Relaxed crystal structures

HfIrSi (P213), relaxed in PBE:
{"group": "P2_13", "cell": {"a": 6.011}, "sites": [["Hf", "4a", 0.1662, 0.1662, 0.1662], ["Ir", "4a", 0.7923, 0.7923, 0.7923], ["Si", "4a", 0.4392, 0.4392, 0.4392]]}

OsIrB (P213), relaxed in PBE:
{"group": "P2_13", "cell": {"a": 5.273}, "sites": [["Os", "4a", 0.3383, 0.3383, 0.3383], ["Ir", "4a", 0.6654, 0.6654, 0.6654], ["B", "4a", 0.007, 0.007, 0.007]]}

WMoC (P213), relaxed in PBE:
{"group": "P2_13", "cell": {"a": 5.295}, "sites": [["Mo", "4a", 0.3533, 0.3533, 0.3533], ["W", "4a", 0.6469, 0.6469, 0.6469], ["C", "4a", 0.0021, 0.0021, 0.0021]]}

YIrSi (P213), relaxed in PBE:
{"group": "P2_13", "cell": {"a": 6.24}, "sites": [["Y", "4a", 0.1397, 0.1397, 0.1397], ["Ir", "4a", 0.8101, 0.8101, 0.8101], ["Si", "4a", 0.4214, 0.4214, 0.4214]]}

LaOsP (P213), relaxed in PBE:
{"group": "P2_13", "cell": {"a": 6.33}, "sites": [["La", "4a", 0.1376, 0.1376, 0.1376], ["Os", "4a", 0.8267, 0.8267, 0.8267], ["P", "4a", 0.4155, 0.4155, 0.4155]]}

LaIrC (P213), relaxed in PBE:
{"group": "P2_13", "cell": {"a": 5.887}, "sites": [["La", "4a", 0.1511, 0.1511, 0.1511], ["Ir", "4a", 0.8404, 0.8404, 0.8404], ["C", "4a", 0.4173, 0.4173, 0.4173]]}
